Relaxed structures from a DFT study of the reaction O-SiH2(NEt2)* + H2O → O-SiH2(OH)* + HNEt2 (co-reactant's ligand exchange; following O-H* + SiH2(NEt2)2 → O-SiH2(NEt2)* + HNEt2; the grafted Si is bonded to one O of the surface) on α-cristobalite SiO2(101) with 4.9 single silanols per nm²

They can include metastable forms and reference structures, such as a clean host or a free molecule. Learned potentials proposed many of the starting structures, and made any amorphous part.

A slab (C4H29NO65Si33), relaxed in r2SCAN+rVV10 with the first 40 atoms held:
132
Lattice="12.8567 0 0 -2.0524 12.6918 0 0 0 27.5" pbc="T T F"
H 7.08 2.814 6
H 3.353 5.987 6
H -0.375 9.16 6
H 8.755 12.333 6
H 1.73 0.184 6.474
H 10.859 3.357 6.474
H 7.132 6.53 6.474
H 3.405 9.703 6.474
O 5.86 1.102 7.332
O 2.133 4.275 7.332
O 11.262 7.448 7.332
O 7.535 10.621 7.332
Si 6.589 2.542 7.355
Si 2.862 5.715 7.355
Si -0.866 8.888 7.355
Si 8.264 12.061 7.355
Si 2.254 0.294 7.843
O 9.266 0.518 7.774
Si 11.383 3.467 7.843
O 5.539 3.691 7.774
Si 7.656 6.64 7.843
O 1.812 6.864 7.774
Si 3.929 9.813 7.843
O 10.942 10.037 7.774
O 0 2.816 7.898
O 9.129 5.989 7.898
O 5.402 9.162 7.898
O 1.675 12.335 7.898
Si 5.232 0.017 8.345
O 2.383 1.84 8.29
Si 1.505 3.19 8.345
O 11.512 5.013 8.29
Si 10.634 6.363 8.345
O 7.785 8.186 8.29
Si 6.907 9.536 8.345
O 4.058 11.358 8.29
O 7.806 2.577 8.414
O 4.078 5.75 8.414
O 0.351 8.923 8.414
O 9.48 12.096 8.414
Si 9.101 1.721 8.843
Si 5.379 4.891 8.844
O 10.411 2.668 8.867
O 6.679 5.85 8.862
Si 1.653 8.066 8.854
O 2.953 9.022 8.864
Si 10.775 11.238 8.852
O -0.775 12.189 8.868
O 5.22 0.637 9.839
O 1.565 3.8 9.838
O 10.697 6.992 9.83
O 6.929 10.184 9.823
O 8.852 1.162 10.335
O 5.204 4.272 10.32
O 10.539 10.676 10.349
O 1.485 7.492 10.357
O 9.301 5.248 11.195
Si 4.643 0.399 11.331
O 0.199 2.09 11.288
Si 0.967 3.518 11.305
Si 10.058 6.676 11.271
O 5.54 8.499 11.256
Si 6.322 9.912 11.291
O 1.838 11.657 11.358
O -0.098 4.694 11.64
O 9.019 7.848 11.646
O 3.631 1.585 11.745
O 5.312 11.099 11.698
Si 9.451 1.309 11.825
Si 5.749 4.489 11.827
O 10.916 0.64 11.864
Si 2.013 7.667 11.88
O -0.278 10.176 11.937
Si 11.095 10.793 11.863
O 7.218 3.837 12.019
O 5.911 6.062 12.146
O 3.486 7.042 12.083
Si 12.413 1.024 12.319
O 9.625 2.859 12.275
Si 8.748 4.219 12.322
Si 5.038 7.404 12.343
O 2.099 9.215 12.321
O 5.872 0.44 12.381
O 2.109 3.559 12.439
O 11.216 6.653 12.406
O 7.525 9.903 12.369
Si 1.222 10.577 12.399
O -1.659 12.337 12.354
O 8.468 0.542 12.845
O 4.714 3.781 12.823
Si -0.283 5.849 12.754
O 0.981 6.847 12.83
Si 8.805 9.003 12.761
O 10.109 9.958 12.839
Si 5.118 12.271 12.793
Si 3.465 2.754 12.874
O 12.458 1.619 13.84
O 8.896 4.931 13.787
O 5.227 7.972 13.851
O 1.18 11.17 13.895
H 12.28 2.555 13.978
H 9.741 4.815 14.233
O -0.528 5.13 14.206
H 6.132 8.122 14.153
O 8.437 8.305 14.187
H 8.714 7.389 14.299
O 4.895 11.626 14.252
O 3.396 2.236 14.379
H 1.913 11.049 14.596
H 2.752 1.55 14.701
H 0.005 12.326 14.716
H 0.193 5.182 14.839
H 0.892 0.652 14.88
H 1.415 8.744 15.065
H 3.893 9.281 15.148
O 1.746 0.387 15.251
Si 4.227 11.968 15.703
H 5.77 0.663 15.762
H 2.422 7.507 15.824
C 2.048 8.528 15.927
N 2.86 10.908 15.937
C 3.235 9.475 15.995
H 5.282 11.724 16.718
H 1.431 8.571 16.825
H 0.941 10.826 16.779
H 1.684 12.401 16.793
H 3.817 9.268 16.903
C 1.887 11.342 16.965
C 2.331 11.119 18.403
H 2.483 10.062 18.625
H 3.263 11.645 18.62
H 1.568 11.494 19.086

A slab (C4H29NO65Si33), relaxed in r2SCAN+rVV10 with the first 40 atoms held:
132
Lattice="12.8567 0 0 -2.0524 12.6918 0 0 0 27.5" pbc="T T F"
H 7.08 2.814 6
H 3.353 5.987 6
H -0.375 9.16 6
H 8.755 12.333 6
H 1.73 0.184 6.474
H 10.859 3.357 6.474
H 7.132 6.53 6.474
H 3.405 9.703 6.474
O 5.86 1.102 7.332
O 2.133 4.275 7.332
O 11.262 7.448 7.332
O 7.535 10.621 7.332
Si 6.589 2.542 7.355
Si 2.862 5.715 7.355
Si -0.866 8.888 7.355
Si 8.264 12.061 7.355
Si 2.254 0.294 7.843
O 9.266 0.518 7.774
Si 11.383 3.467 7.843
O 5.539 3.691 7.774
Si 7.656 6.64 7.843
O 1.812 6.864 7.774
Si 3.929 9.813 7.843
O 10.942 10.037 7.774
O 0 2.816 7.898
O 9.129 5.989 7.898
O 5.402 9.162 7.898
O 1.675 12.335 7.898
Si 5.232 0.017 8.345
O 2.383 1.84 8.29
Si 1.505 3.19 8.345
O 11.512 5.013 8.29
Si 10.634 6.363 8.345
O 7.785 8.186 8.29
Si 6.907 9.536 8.345
O 4.058 11.358 8.29
O 7.806 2.577 8.414
O 4.078 5.75 8.414
O 0.351 8.923 8.414
O 9.48 12.096 8.414
Si 9.107 1.722 8.85
Si 10.778 11.239 8.845
O 10.409 2.677 8.863
Si 5.375 4.889 8.859
O 6.679 5.846 8.864
Si 1.645 8.067 8.857
O 2.958 9.011 8.865
O -0.773 12.19 8.866
O 5.308 0.656 9.821
O 1.548 3.831 9.823
O 10.683 7.004 9.821
O 6.896 10.116 9.861
O 10.537 10.671 10.335
O 8.94 1.155 10.354
O 5.184 4.302 10.354
O 1.386 7.542 10.361
O 0.127 2.121 11.21
O 9.218 5.32 11.196
O 1.886 11.575 11.165
Si 4.645 0.335 11.25
Si 0.905 3.542 11.267
Si 10.023 6.723 11.256
O 5.56 8.463 11.442
Si 6.328 9.876 11.356
O 3.572 1.496 11.577
O -0.122 4.73 11.634
O 9.009 7.927 11.611
Si -1.736 10.848 11.832
O 5.327 11.086 11.75
Si 9.447 1.376 11.876
Si 5.66 4.462 11.897
O 3.388 7.011 11.945
Si 1.927 7.676 11.883
O -0.262 10.216 11.916
O 10.91 0.744 12.12
O 7.158 3.885 12.097
O 9.564 2.939 12.266
Si 8.692 4.296 12.345
O 5.732 6.007 12.339
Si 1.249 10.62 12.322
O -1.619 12.403 12.252
O 5.793 0.383 12.394
Si 12.464 1.093 12.356
O 2.073 3.524 12.385
O 11.176 6.717 12.387
O 2.059 9.217 12.378
O 7.547 9.931 12.429
Si 4.879 7.38 12.454
Si 3.369 2.616 12.733
O 8.394 0.615 12.837
O 4.655 3.591 12.826
Si -0.359 5.864 12.765
O 0.905 6.865 12.85
Si 8.868 9.056 12.757
O 10.136 10.048 12.834
Si 5.093 12.288 12.798
O 1.284 11.47 13.695
O -0.163 1.783 13.817
O 8.888 5.023 13.796
O 4.774 7.899 13.961
H 3.171 0.872 14.077
H 0.748 1.753 14.144
O 3.028 1.832 14.124
H 9.786 4.989 14.155
O -0.711 5.152 14.188
H 8.661 7.372 14.217
O 8.69 8.338 14.213
H -0.385 4.255 14.317
O 4.908 11.682 14.296
H 5.45 8.416 14.469
H 1.896 11.278 14.487
H 6.281 10.256 14.97
H 1.099 9.104 15.108
H 7.29 9.102 15.157
H 3.613 9.425 15.228
O 6.393 9.395 15.393
H 5.753 0.859 15.593
Si 4.147 12.143 15.68
H 1.984 7.826 15.934
N 2.712 11.179 15.894
C 1.698 8.877 15.991
C 2.96 9.722 16.048
H 3.63 0.109 16.545
H 0.734 11.267 16.575
C 1.691 11.744 16.803
H 5.132 11.94 16.767
H 1.069 9.005 16.873
H 3.505 9.519 16.978
C 2.007 11.605 18.284
H 2.942 12.106 18.542
H 2.094 10.559 18.581
H 1.21 12.054 18.879

A slab (H18O65Si33), relaxed in r2SCAN+rVV10 with the first 40 atoms held:
116
Lattice="12.8567 0 0 -2.0524 12.6918 0 0 0 27.5" pbc="T T F"
H 7.08 2.814 6
H 3.353 5.987 6
H -0.375 9.16 6
H 8.755 12.333 6
H 1.73 0.184 6.474
H 10.859 3.357 6.474
H 7.132 6.53 6.474
H 3.405 9.703 6.474
O 5.86 1.102 7.332
O 2.133 4.275 7.332
O 11.262 7.448 7.332
O 7.535 10.621 7.332
Si 6.589 2.542 7.355
Si 2.862 5.715 7.355
Si -0.866 8.888 7.355
Si 8.264 12.061 7.355
Si 2.254 0.294 7.843
O 9.266 0.518 7.774
Si 11.383 3.467 7.843
O 5.539 3.691 7.774
Si 7.656 6.64 7.843
O 1.812 6.864 7.774
Si 3.929 9.813 7.843
O 10.942 10.037 7.774
O 0 2.816 7.898
O 9.129 5.989 7.898
O 5.402 9.162 7.898
O 1.675 12.335 7.898
Si 5.232 0.017 8.345
O 2.383 1.84 8.29
Si 1.505 3.19 8.345
O 11.512 5.013 8.29
Si 10.634 6.363 8.345
O 7.785 8.186 8.29
Si 6.907 9.536 8.345
O 4.058 11.358 8.29
O 7.806 2.577 8.414
O 4.078 5.75 8.414
O 0.351 8.923 8.414
O 9.48 12.096 8.414
Si 9.109 1.722 8.847
O 10.408 2.679 8.862
Si 5.378 4.892 8.854
O 6.678 5.85 8.864
Si 1.648 8.065 8.851
O 2.954 9.017 8.866
Si 10.777 11.237 8.853
O -0.774 12.189 8.865
O 5.263 0.624 9.841
O 1.541 3.836 9.821
O 10.67 7.015 9.817
O 6.898 10.163 9.835
O 8.943 1.148 10.344
O 1.437 7.488 10.346
O 10.547 10.672 10.347
O 5.194 4.312 10.352
O 0.139 2.127 11.226
O 9.179 5.366 11.201
Si 4.612 0.385 11.296
Si 0.885 3.564 11.264
Si 9.99 6.766 11.252
O 5.466 8.54 11.324
Si 6.268 9.951 11.304
O 1.759 11.671 11.295
O 3.599 1.604 11.612
O -0.16 4.747 11.604
O 8.984 7.977 11.591
O 5.278 11.172 11.671
Si 9.442 1.398 11.863
Si 5.678 4.515 11.885
Si 1.915 7.667 11.88
Si 11.068 10.845 11.871
O -0.32 10.201 12.017
O 10.902 0.766 12.12
O 7.155 3.914 12.124
O 3.39 7.044 12.087
O 9.572 2.969 12.211
Si 8.699 4.318 12.347
O 5.786 6.086 12.255
O 2.046 9.221 12.299
O -1.647 12.403 12.277
O 5.766 0.416 12.43
Si 12.456 1.106 12.371
O 2.049 3.601 12.387
O 11.146 6.747 12.383
Si 4.921 7.439 12.38
O 7.453 9.961 12.401
Si 1.201 10.601 12.383
Si -0.398 5.874 12.744
O 8.373 0.669 12.819
Si 3.364 2.731 12.752
O 4.636 3.728 12.84
O 0.877 6.868 12.831
Si 8.759 9.081 12.758
O 10.04 10.065 12.848
Si 5.085 12.326 12.795
O -0.176 1.807 13.827
O 8.923 5.007 13.809
O 5.025 8.042 13.899
O 1.353 11.253 13.859
H 0.724 1.758 14.177
O 3.009 2.014 14.171
H 9.826 4.957 14.155
O -0.754 5.154 14.161
O 8.41 8.34 14.163
H 3.399 1.15 14.344
H -0.403 4.268 14.306
H 8.739 7.443 14.288
H 5.917 8.148 14.257
O 4.986 11.692 14.26
H 1.903 10.726 14.473
H 3.61 9.085 14.803
O 3.283 9.871 15.271
Si 4.477 10.951 15.608
H 5.638 10.261 16.207
H 3.865 11.943 16.512

A slab (H18O65Si33), relaxed in r2SCAN+rVV10 with the first 40 atoms held:
116
Lattice="12.8567 0 0 -2.0524 12.6918 0 0 0 27.5" pbc="T T F"
H 7.08 2.814 6
H 3.353 5.987 6
H -0.375 9.16 6
H 8.755 12.333 6
H 1.73 0.184 6.474
H 10.859 3.357 6.474
H 7.132 6.53 6.474
H 3.405 9.703 6.474
O 5.86 1.102 7.332
O 2.133 4.275 7.332
O 11.262 7.448 7.332
O 7.535 10.621 7.332
Si 6.589 2.542 7.355
Si 2.862 5.715 7.355
Si -0.866 8.888 7.355
Si 8.264 12.061 7.355
Si 2.254 0.294 7.843
O 9.266 0.518 7.774
Si 11.383 3.467 7.843
O 5.539 3.691 7.774
Si 7.656 6.64 7.843
O 1.812 6.864 7.774
Si 3.929 9.813 7.843
O 10.942 10.037 7.774
O 0 2.816 7.898
O 9.129 5.989 7.898
O 5.402 9.162 7.898
O 1.675 12.335 7.898
Si 5.232 0.017 8.345
O 2.383 1.84 8.29
Si 1.505 3.19 8.345
O 11.512 5.013 8.29
Si 10.634 6.363 8.345
O 7.785 8.186 8.29
Si 6.907 9.536 8.345
O 4.058 11.358 8.29
O 7.806 2.577 8.414
O 4.078 5.75 8.414
O 0.351 8.923 8.414
O 9.48 12.096 8.414
Si 9.109 1.722 8.849
Si 1.643 8.063 8.849
Si 10.779 11.239 8.847
O 10.409 2.678 8.862
Si 5.377 4.892 8.858
O 6.679 5.849 8.863
O 2.953 9.013 8.868
O -0.773 12.19 8.865
O 5.28 0.625 9.842
O 1.551 3.841 9.817
O 10.666 7.021 9.817
O 6.907 10.127 9.849
O 1.369 7.492 10.332
O 10.561 10.668 10.341
O 8.951 1.154 10.351
O 5.201 4.318 10.359
O 0.164 2.112 11.205
O 9.221 5.344 11.207
Si 4.655 0.362 11.304
Si 0.907 3.549 11.26
Si 10.022 6.748 11.264
Si 6.312 9.923 11.335
O 1.838 11.627 11.285
O 5.533 8.517 11.444
O 3.616 1.551 11.642
O -0.149 4.714 11.618
O 9.008 7.945 11.648
O 5.323 11.154 11.673
Si 1.939 7.614 11.84
Si -1.73 10.848 11.846
Si 9.468 1.388 11.868
Si 5.689 4.511 11.895
O 3.408 6.962 11.874
O -0.266 10.191 11.971
O 10.933 0.755 12.106
O 7.174 3.908 12.107
O 9.587 2.954 12.239
O 5.782 6.064 12.314
O 2.079 9.162 12.298
Si 1.261 10.551 12.347
O -1.596 12.403 12.258
O 5.81 0.392 12.44
Si 12.488 1.095 12.355
O 2.074 3.572 12.379
Si 8.713 4.308 12.351
O 11.194 6.739 12.377
Si 4.868 7.399 12.424
O 7.533 9.989 12.403
O 8.417 0.64 12.834
Si 3.385 2.704 12.758
O 4.666 3.682 12.839
Si -0.363 5.853 12.751
O 0.93 6.819 12.83
Si 8.835 9.102 12.76
O 10.119 10.07 12.843
Si 5.125 12.299 12.801
O -0.145 1.793 13.812
O 8.921 5.012 13.809
O 1.399 11.246 13.816
O 4.678 7.903 13.93
H 0.761 1.76 14.152
O 3.012 2.01 14.186
H 9.822 4.977 14.16
O -0.733 5.149 14.172
O 8.57 8.441 14.233
H -0.385 4.264 14.327
H 8.623 7.48 14.305
O 5.002 11.636 14.266
H 3.444 1.175 14.392
H 5.291 8.474 14.433
H 1.703 10.69 14.538
H 7.173 9.235 15.058
O 6.289 9.53 15.347
Si 5.942 11.126 15.504
H 7.198 11.907 15.541
H 5.13 11.276 16.725

A slab (H18O65Si33), relaxed in r2SCAN+rVV10 with the first 40 atoms held:
116
Lattice="12.8567 0 0 -2.0524 12.6918 0 0 0 27.5" pbc="T T F"
H 7.08 2.814 6
H 3.353 5.987 6
H -0.375 9.16 6
H 8.755 12.333 6
H 1.73 0.184 6.474
H 10.859 3.357 6.474
H 7.132 6.53 6.474
H 3.405 9.703 6.474
O 5.86 1.102 7.332
O 2.133 4.275 7.332
O 11.262 7.448 7.332
O 7.535 10.621 7.332
Si 6.589 2.542 7.355
Si 2.862 5.715 7.355
Si -0.866 8.888 7.355
Si 8.264 12.061 7.355
Si 2.254 0.294 7.843
O 9.266 0.518 7.774
Si 11.383 3.467 7.843
O 5.539 3.691 7.774
Si 7.656 6.64 7.843
O 1.812 6.864 7.774
Si 3.929 9.813 7.843
O 10.942 10.037 7.774
O 0 2.816 7.898
O 9.129 5.989 7.898
O 5.402 9.162 7.898
O 1.675 12.335 7.898
Si 5.232 0.017 8.345
O 2.383 1.84 8.29
Si 1.505 3.19 8.345
O 11.512 5.013 8.29
Si 10.634 6.363 8.345
O 7.785 8.186 8.29
Si 6.907 9.536 8.345
O 4.058 11.358 8.29
O 7.806 2.577 8.414
O 4.078 5.75 8.414
O 0.351 8.923 8.414
O 9.48 12.096 8.414
Si 10.775 11.238 8.845
Si 9.11 1.721 8.852
O 10.409 2.678 8.862
Si 5.378 4.892 8.854
O 6.679 5.85 8.862
Si 1.649 8.063 8.851
O 2.949 9.023 8.867
O -0.771 12.184 8.869
O 5.208 0.613 9.843
O 1.559 3.849 9.814
O 10.691 7.024 9.812
O 6.9 10.176 9.833
O 5.211 4.303 10.349
O 1.452 7.468 10.34
O 10.518 10.664 10.331
O 8.963 1.153 10.357
O 0.25 2.1 11.231
O 9.249 5.338 11.189
Si 0.939 3.564 11.269
Si 10.034 6.751 11.252
O 5.501 8.552 11.332
Si 6.308 9.953 11.319
Si 4.668 0.451 11.351
O 1.862 11.717 11.53
O -0.145 4.712 11.617
O 9.013 7.944 11.606
O 3.645 1.647 11.697
O 5.328 11.168 11.733
Si 11.094 10.814 11.831
Si 9.519 1.387 11.864
Si 5.734 4.534 11.868
Si 1.969 7.625 11.865
O -0.289 10.148 11.885
O 3.447 7.017 12.045
O 10.991 0.768 12.074
O 7.206 3.907 12.088
O 9.625 2.955 12.23
O 5.866 6.106 12.205
Si 8.746 4.304 12.336
O 2.071 9.187 12.28
O -1.58 12.359 12.261
O 5.924 0.56 12.354
Si 12.544 1.078 12.361
O 2.1 3.65 12.387
O 11.2 6.745 12.373
Si 4.97 7.438 12.387
O 7.522 9.957 12.388
Si 1.195 10.531 12.381
Si -0.357 5.857 12.743
Si 3.415 2.807 12.814
O 0.933 6.831 12.825
Si 8.809 9.059 12.763
O 10.109 10.028 12.844
Si 5.152 12.369 12.803
O 8.509 0.623 12.859
O 4.702 3.786 12.859
O -0.092 1.751 13.828
O 8.951 5.01 13.794
O 5.041 8 13.902
O 1.142 11.037 13.947
H 0.816 1.746 14.166
H 9.847 4.957 14.155
O -0.725 5.168 14.172
O 8.493 8.338 14.183
O 3.048 2.183 14.259
H 8.71 7.401 14.258
H 5.904 8.223 14.265
O 4.875 11.798 14.286
H -0.331 4.31 14.364
H 0.707 10.438 14.561
H 3.692 1.598 14.705
H 2.038 12.212 14.829
O 4.654 0.192 15.267
Si 4.121 12.366 15.625
H 6.879 0.853 16.163
H 4.082 11.241 16.581

A slab (H18O65Si33), relaxed in r2SCAN+rVV10 with the first 40 atoms held:
116
Lattice="12.8567 0 0 -2.0524 12.6918 0 0 0 27.5" pbc="T T F"
H 7.08 2.814 6
H 3.353 5.987 6
H -0.375 9.16 6
H 8.755 12.333 6
H 1.73 0.184 6.474
H 10.859 3.357 6.474
H 7.132 6.53 6.474
H 3.405 9.703 6.474
O 5.86 1.102 7.332
O 2.133 4.275 7.332
O 11.262 7.448 7.332
O 7.535 10.621 7.332
Si 6.589 2.542 7.355
Si 2.862 5.715 7.355
Si -0.866 8.888 7.355
Si 8.264 12.061 7.355
Si 2.254 0.294 7.843
O 9.266 0.518 7.774
Si 11.383 3.467 7.843
O 5.539 3.691 7.774
Si 7.656 6.64 7.843
O 1.812 6.864 7.774
Si 3.929 9.813 7.843
O 10.942 10.037 7.774
O 0 2.816 7.898
O 9.129 5.989 7.898
O 5.402 9.162 7.898
O 1.675 12.335 7.898
Si 5.232 0.017 8.345
O 2.383 1.84 8.29
Si 1.505 3.19 8.345
O 11.512 5.013 8.29
Si 10.634 6.363 8.345
O 7.785 8.186 8.29
Si 6.907 9.536 8.345
O 4.058 11.358 8.29
O 7.806 2.577 8.414
O 4.078 5.75 8.414
O 0.351 8.923 8.414
O 9.48 12.096 8.414
Si 9.109 1.722 8.846
O 10.408 2.679 8.862
Si 5.378 4.892 8.853
O 6.678 5.85 8.863
Si 1.649 8.065 8.851
O 2.954 9.018 8.866
Si 10.777 11.237 8.852
O -0.774 12.189 8.865
O 5.263 0.625 9.841
O 1.538 3.837 9.821
O 10.667 7.017 9.817
O 6.897 10.167 9.833
O 8.945 1.144 10.341
O 1.442 7.484 10.345
O 10.548 10.668 10.345
O 5.197 4.312 10.352
O 0.133 2.138 11.234
O 9.178 5.374 11.21
Si 4.611 0.394 11.297
Si 0.884 3.572 11.266
Si 9.988 6.774 11.254
O 5.467 8.548 11.326
Si 6.267 9.959 11.302
O 1.752 11.684 11.3
O 3.603 1.618 11.612
O -0.157 4.759 11.607
O 8.984 7.987 11.595
O 5.277 11.18 11.667
Si 9.445 1.399 11.86
Si 5.683 4.52 11.884
Si 1.921 7.672 11.878
Si 11.071 10.847 11.868
O -0.319 10.201 12.017
O 10.903 0.765 12.123
O 7.157 3.916 12.129
O 3.394 7.049 12.094
O 9.575 2.971 12.199
O 5.793 6.092 12.248
Si 8.702 4.318 12.35
O 2.052 9.229 12.283
O -1.642 12.407 12.265
O 5.765 0.423 12.433
Si 12.456 1.106 12.373
O 2.049 3.609 12.389
O 11.147 6.759 12.383
Si 4.927 7.444 12.381
O 7.454 9.975 12.397
Si 1.202 10.604 12.382
Si -0.396 5.889 12.744
O 8.373 0.676 12.818
Si 3.366 2.743 12.753
O 4.637 3.74 12.842
O 0.88 6.88 12.831
Si 8.758 9.094 12.757
O 10.042 10.073 12.849
Si 5.085 12.333 12.793
O -0.173 1.792 13.834
O 8.933 4.99 13.817
O 5.042 8.042 13.902
O 1.356 11.24 13.864
H 0.73 1.745 14.179
O 3.01 2.029 14.173
H 9.838 4.947 14.154
O -0.757 5.177 14.164
H 5.938 8.148 14.25
O 8.393 8.363 14.165
H -0.368 4.314 14.342
H 8.767 7.491 14.327
O 4.992 11.694 14.258
H 3.426 1.181 14.366
H 1.906 10.702 14.469
H 3.661 9.086 14.803
O 3.297 9.862 15.262
Si 4.434 10.998 15.611
H 5.586 10.382 16.3
H 3.739 12.003 16.436

A slab (H18O65Si33), relaxed in r2SCAN+rVV10 with the first 40 atoms held:
116
Lattice="12.8567 0 0 -2.0524 12.6918 0 0 0 27.5" pbc="T T F"
H 7.08 2.814 6
H 3.353 5.987 6
H -0.375 9.16 6
H 8.755 12.333 6
H 1.73 0.184 6.474
H 10.859 3.357 6.474
H 7.132 6.53 6.474
H 3.405 9.703 6.474
O 5.86 1.102 7.332
O 2.133 4.275 7.332
O 11.262 7.448 7.332
O 7.535 10.621 7.332
Si 6.589 2.542 7.355
Si 2.862 5.715 7.355
Si -0.866 8.888 7.355
Si 8.264 12.061 7.355
Si 2.254 0.294 7.843
O 9.266 0.518 7.774
Si 11.383 3.467 7.843
O 5.539 3.691 7.774
Si 7.656 6.64 7.843
O 1.812 6.864 7.774
Si 3.929 9.813 7.843
O 10.942 10.037 7.774
O 0 2.816 7.898
O 9.129 5.989 7.898
O 5.402 9.162 7.898
O 1.675 12.335 7.898
Si 5.232 0.017 8.345
O 2.383 1.84 8.29
Si 1.505 3.19 8.345
O 11.512 5.013 8.29
Si 10.634 6.363 8.345
O 7.785 8.186 8.29
Si 6.907 9.536 8.345
O 4.058 11.358 8.29
O 7.806 2.577 8.414
O 4.078 5.75 8.414
O 0.351 8.923 8.414
O 9.48 12.096 8.414
Si 10.776 11.237 8.849
Si 9.109 1.721 8.85
O 10.408 2.678 8.863
Si 5.378 4.891 8.853
O 6.679 5.849 8.863
Si 1.649 8.064 8.854
O 2.952 9.021 8.865
O -0.773 12.188 8.866
O 5.239 0.649 9.826
O 1.545 3.835 9.822
O 10.676 7.016 9.817
O 6.896 10.171 9.834
O 5.203 4.3 10.347
O 10.542 10.66 10.338
O 8.947 1.149 10.352
O 1.451 7.487 10.35
O 0.156 2.127 11.236
O 9.212 5.349 11.204
Si 4.617 0.427 11.295
Si 0.899 3.566 11.269
Si 10.006 6.758 11.254
O 5.486 8.538 11.323
Si 6.282 9.946 11.31
O 1.8 11.692 11.328
O 3.594 1.627 11.638
O -0.151 4.746 11.608
O 8.991 7.96 11.598
O 5.291 11.16 11.703
Si 9.461 1.383 11.871
Si 5.698 4.521 11.874
Si 1.944 7.664 11.883
Si 11.081 10.831 11.853
O -0.304 10.183 11.98
O 10.926 0.758 12.118
O 7.172 3.908 12.119
O 3.416 7.045 12.089
O 9.582 2.952 12.23
O 5.814 6.089 12.226
Si 8.715 4.308 12.347
O 2.052 9.223 12.298
O -1.626 12.387 12.257
O 5.82 0.493 12.369
Si 12.481 1.092 12.371
O 2.054 3.611 12.399
O 11.165 6.752 12.383
Si 4.949 7.444 12.399
O 7.481 9.961 12.394
Si 1.21 10.598 12.36
Si -0.378 5.88 12.743
O 8.412 0.637 12.844
Si 3.377 2.759 12.782
O 4.663 3.743 12.845
O 0.899 6.867 12.833
Si 8.78 9.073 12.758
O 10.068 10.05 12.844
Si 5.082 12.342 12.785
O -0.14 1.764 13.837
O 8.935 4.998 13.811
O 1.337 11.294 13.826
O 5.07 8.022 13.907
H 9.843 4.967 14.144
H 0.766 1.72 14.175
O 3.036 2.092 14.218
O -0.741 5.171 14.166
H 5.953 8.227 14.234
O 8.455 8.344 14.174
H -0.348 4.309 14.342
H 8.714 7.42 14.263
O 4.841 11.739 14.262
H 3.677 1.478 14.615
H 1.17 10.752 14.599
O 5.208 0.784 15.51
Si 4.067 12.1 15.644
H 5.666 1.611 15.683
H 3.136 11.013 15.989
H 5.082 12.314 16.698
